Relaxed structures: Pm-3m NbO(100) on Im-3m V(100)

1 cell of NbO(100) on 2 of V(100), with [001] along [01-1]; the film is strained by +0.1% and +0.1% in the plane and +0.0% along its normal. The learned potential PET-MAD placed the film on the substrate, for up to three pairs of terminations. DFT then relaxed up to 6 Å on each side of the interface, with the rest of the substrate held and the rest of the film rigid, and the same atoms of each slab alone.

The interface (9 Nb, 9 O and 16 V atoms), relaxed in r2SCAN+rVV10:
34
Lattice="2.9789 2.9789 0 -2.9789 2.9789 0 0 0 35.84" pbc="T T F"
V -1.492 4.461 6.635
V 1.487 4.461 6.635
V -0.001 2.973 7.971
V -0.001 5.952 7.971
V -1.49 4.466 9.47
V 1.489 4.466 9.47
V 0 2.977 10.995
V 0 5.956 10.995
V -1.493 1.5 12.442
V 1.485 1.5 12.442
V -0.009 0.027 13.933
V -0.008 3.006 13.937
V -1.504 1.532 15.469
V 1.474 1.533 15.469
V -0.019 3.034 16.797
V -0.018 0.053 16.936
Nb -1.509 1.549 18.637
Nb 1.47 1.549 18.637
O -0.02 3.038 18.875
Nb -0.021 0.06 20.783
O -1.511 1.55 20.814
O 1.47 1.548 20.814
Nb -1.51 1.548 22.885
Nb 1.468 1.551 22.885
O -0.021 3.039 22.854
Nb -0.023 0.061 24.918
O 1.468 1.549 24.987
O -1.511 1.554 24.987
O -0.018 3.039 27.012
Nb -1.495 1.539 27.179
Nb 1.47 1.554 27.18
Nb -0.016 0.068 29.072
O -1.503 1.553 29.2
O 1.472 1.551 29.201

The strained slab of Pm-3m NbO(100) alone (9 Nb and 9 O atoms), relaxed in r2SCAN+rVV10:
18
Lattice="2.9789 2.9789 0 -2.9789 2.9789 0 0 0 25.6" pbc="T T F"
O -0.039 3.081 7.48
Nb -1.519 1.581 7.847
Nb 1.45 1.586 7.853
Nb -0.039 0.1 9.805
O -1.53 1.589 9.887
O 1.456 1.584 9.889
O -0.037 3.076 11.929
Nb -1.525 1.585 12.024
Nb 1.452 1.586 12.027
Nb -0.039 0.097 14.037
O -1.527 1.591 14.106
O 1.453 1.585 14.107
O -0.034 3.075 16.132
Nb -1.511 1.575 16.299
Nb 1.454 1.59 16.3
Nb -0.032 0.104 18.192
O -1.519 1.589 18.32
O 1.456 1.587 18.321
